Relaxed crystal structures

LaMo2O6 (C2/m), relaxed in r2SCAN+U:
{"group": "C2/m", "cell": {"a": 7.775, "b": 7.871, "c": 8.01, "beta": 90.37}, "sites": [["La", "4g", 0, 0.2451, 0], ["Mo", "4i", 0.2487, 0, 0.7245], ["Mo", "4i", 0.2503, 0, 0.2532], ["O", "4i", 0.0006, 0, 0.2654], ["O", "4i", 0.2091, 0, 0.9984], ["O", "4i", 0.2813, 0, 0.5093], ["O", "4i", 0.4957, 0, 0.8041], ["O", "8j", 0.2457, 0.2475, 0.778]]}

LaMo2O6 (Pc), relaxed in r2SCAN+U:
{"group": "Pn", "cell": {"a": 5.514, "b": 5.554, "c": 7.833, "beta": 90.57}, "sites": [["La", "2a", 0.995, 0.7766, 0.25], ["Mo", "2a", 0.4991, 0.747, -0.0002], ["Mo", "2a", 1.0018, 0.2542, 0.0013], ["O", "2a", 0.0491, 0.2427, 0.2408], ["O", "2a", 0.4411, 0.7412, 0.2595], ["O", "2a", 0.7281, 0.0227, 0.0263], ["O", "2a", 0.7857, 0.5351, 0.0318], ["O", "2a", 0.2864, 0.466, 0.9685], ["O", "2a", 0.229, 0.9766, 0.9738]]}

Mo2O5 (P-1), relaxed in HSE06:
{"group": "P-1", "cell": {"a": 5.795, "b": 5.816, "c": 7.481, "alpha": 107.11, "beta": 107, "gamma": 96.81}, "sites": [["Mo", "1a", 0, 0, 0], ["Mo", "1b", 0, 0, 0.5], ["Mo", "2i", 0.3558, 0.6509, 0.2537], ["O", "2i", 0.0364, 0.9642, 0.7384], ["O", "2i", 0.2611, 0.7992, 0.0818], ["O", "2i", 0.2163, 0.7521, 0.4337], ["O", "2i", 0.3191, 0.2704, 0.6315], ["O", "2i", 0.257, 0.3303, 0.1329]]}

Mo8O21 (C2), relaxed in r2SCAN+U:
{"group": "C2", "cell": {"a": 13.893, "b": 5.75, "c": 11.291, "beta": 110.92}, "sites": [["Mo", "4c", 0.0054, 0, 0.7463], ["Mo", "4c", 0.2483, 0.2544, 0.7558], ["Mo", "4c", 0.1138, 0.4938, 0.9533], ["Mo", "4c", 0.8687, 0.5175, 0.5476], ["O", "2a", 0, 0.563, 0], ["O", "4c", 0.0441, 0.2227, 0.8829], ["O", "4c", 0.0925, 0.7596, 0.8691], ["O", "4c", 0.194, 0.4939, 0.1184], ["O", "4c", 0.2152, 0.4006, 0.8866], ["O", "4c", 0.9578, 0.748, 0.6051], ["O", "4c", 0.9234, 0.2545, 0.6202], ["O", "4c", 0.8285, 0.5013, 0.3798], ["O", "4c", 0.7633, 0.5798, 0.5945], ["O", "4c", 0.1206, 0.0888, 0.7053], ["O", "4c", 0.8721, 0.8862, 0.7736]]}

Mo8O21 (Pc), relaxed in r2SCAN+U:
{"group": "Pc", "cell": {"a": 5.657, "b": 11.183, "c": 14.279, "beta": 113.22}, "sites": [["Mo", "2a", 0, 0.0035, 0], ["Mo", "2a", 0.0456, 0.1013, 0.7601], ["Mo", "2a", 0.1033, 0.4803, 0.9971], ["Mo", "2a", 0.4011, 0.1594, 0.3921], ["Mo", "2a", 0.4694, 0.3302, 0.8786], ["Mo", "2a", 0.5611, 0.4058, 0.2526], ["Mo", "2a", 0.6262, 0.1258, 0.1348], ["Mo", "2a", 0.7306, 0.3603, 0.6112], ["O", "2a", 0.0034, 0.0915, 0.8853], ["O", "2a", 0.052, 0.0724, 0.6188], ["O", "2a", 0.1958, 0.117, 0.4594], ["O", "2a", 0.2069, 0.0613, 0.2873], ["O", "2a", 0.2407, 0.3524, 0.9334], ["O", "2a", 0.276, 0.4007, 0.126], ["O", "2a", 0.2899, 0.1244, 0.0774], ["O", "2a", 0.3872, 0.2971, 0.3263], ["O", "2a", 0.4042, 0.1857, 0.821], ["O", "2a", 0.4051, 0.4406, 0.7847], ["O", "2a", 0.4134, 0.4342, 0.5236], ["O", "2a", 0.6072, 0.233, 0.5257], ["O", "2a", 0.6924, 0.0828, 0.4098], ["O", "2a", 0.7019, 0.0105, 0.7008], ["O", "2a", 0.7205, 0.2531, 0.216], ["O", "2a", 0.7352, 0.4894, 0.6947], ["O", "2a", 0.756, 0.1204, 0.0392], ["O", "2a", 0.7855, 0.3567, 0.9675], ["O", "2a", 0.8803, 0.4419, 0.3853], ["O", "2a", 0.8849, 0.2598, 0.7212], ["O", "2a", 0.9863, 0.4013, 0.578]]}

Mo8O21 (C2), relaxed in HSE06:
{"group": "C2", "cell": {"a": 14.436, "b": 5.764, "c": 11.151, "beta": 111.02}, "sites": [["Mo", "4c", 0.0208, 0, 0.7428], ["Mo", "4c", 0.258, 0.2805, 0.7619], ["Mo", "4c", 0.1076, 0.4852, 0.9498], ["Mo", "4c", 0.8708, 0.5174, 0.5591], ["O", "2a", 0, 0.5335, 0], ["O", "4c", 0.0559, 0.1944, 0.8885], ["O", "4c", 0.0722, 0.7421, 0.8475], ["O", "4c", 0.1944, 0.5291, 0.1101], ["O", "4c", 0.2055, 0.4206, 0.8687], ["O", "4c", 0.9489, 0.7615, 0.6005], ["O", "4c", 0.9338, 0.2662, 0.6353], ["O", "4c", 0.8258, 0.4838, 0.3912], ["O", "4c", 0.7731, 0.5663, 0.6132], ["O", "4c", 0.1179, 0.0713, 0.6963], ["O", "4c", 0.8694, 0.9068, 0.7785]]}
